Relaxed structures: In0.5Ga0.5As/In0.0625Al0.1875Ga0.75As on InP(001)

Each layer is strained to the substrate's lattice, and an alloy is one quasirandom cell.

A superlattice of the two layers (Al5As48Ga29In14), relaxed in r2SCAN:
96
Lattice="8.3226 0 0 0 8.3226 0 0 0 34.0085" pbc="T T T"
Ga 4.173 4.177 0.718
Ga 8.307 4.182 0.671
Ga 4.177 8.303 0.701
In 8.305 8.31 0.729
As 2.07 4.165 2.011
As 2.196 0.004 2.126
As 6.247 4.24 2.086
As 6.124 8.234 2.201
In 2.125 2.125 3.639
In 6.207 2.114 3.638
In 2.113 6.206 3.634
Ga 6.2 6.198 3.591
As 8.202 6.24 5.01
As 0.005 2.074 5.145
As 4.276 6.133 5.131
As 4.167 2.192 5.266
In 8.285 4.2 6.644
In 8.276 8.275 6.649
Ga 4.206 4.204 6.658
In 4.2 8.284 6.653
As 2.186 4.269 8.056
As 6.141 4.165 8.174
As 2.076 8.212 8.167
As 6.24 0.005 8.285
In 2.112 2.112 9.567
Ga 6.203 2.117 9.59
Ga 2.118 6.204 9.558
Ga 6.211 6.213 9.573
As 0.002 6.135 10.871
As 8.215 2.19 10.983
As 4.165 6.245 10.976
As 4.263 2.07 11.088
Ga 4.19 4.195 12.37
Ga 8.279 4.203 12.383
Ga 4.203 8.28 12.415
In 8.287 8.286 12.379
As 2.089 4.167 13.664
As 2.174 0 13.784
As 6.215 4.272 13.792
As 6.154 8.205 13.913
In 2.125 2.126 15.293
In 6.2 2.117 15.299
In 2.115 6.202 15.298
Ga 6.194 6.195 15.336
As 8.23 6.137 16.723
As 0.003 2.184 16.801
As 4.161 2.093 16.931
As 4.24 6.222 16.853
Ga 8.305 4.179 18.215
Ga 4.178 8.305 18.238
In 8.303 8.302 18.199
Ga 4.18 4.175 18.26
As 2.073 4.183 19.592
As 6.253 4.165 19.635
As 2.163 8.304 19.651
As 6.156 8.32 19.699
Ga 2.093 2.094 20.967
Al 6.231 2.093 20.997
Ga 2.095 6.231 21
Al 6.232 6.23 21.004
As 0.007 2.078 22.331
As 4.156 2.092 22.349
As 0.004 6.245 22.342
As 4.161 6.231 22.362
Ga 0.006 0.001 23.71
Ga 4.157 0.001 23.713
Ga 0.005 4.161 23.705
Ga 4.156 4.161 23.708
As 2.078 0.001 25.081
As 6.245 0.003 25.079
As 2.093 4.161 25.061
As 6.229 4.158 25.058
Ga 2.093 2.093 26.427
Al 6.23 2.094 26.424
Ga 2.093 6.23 26.426
Ga 6.23 6.229 26.423
As -0.001 2.171 27.739
As 0.002 6.158 27.75
As 4.161 2.072 27.803
As 4.159 6.251 27.812
In 0.001 0.007 29.209
Ga 4.158 0.004 29.203
Ga 0.004 4.159 29.183
Ga 4.16 4.158 29.157
As 2.102 4.155 30.544
As 6.224 4.16 30.537
As 2.176 0.009 30.664
As 6.143 0.004 30.661
Al 6.214 2.116 31.941
Ga 2.121 6.209 31.943
Al 6.213 6.209 31.93
Ga 2.124 2.118 31.982
As 0 6.162 33.225
As 8.308 2.167 33.261
As 4.171 6.221 33.334
As 4.19 2.099 33.371
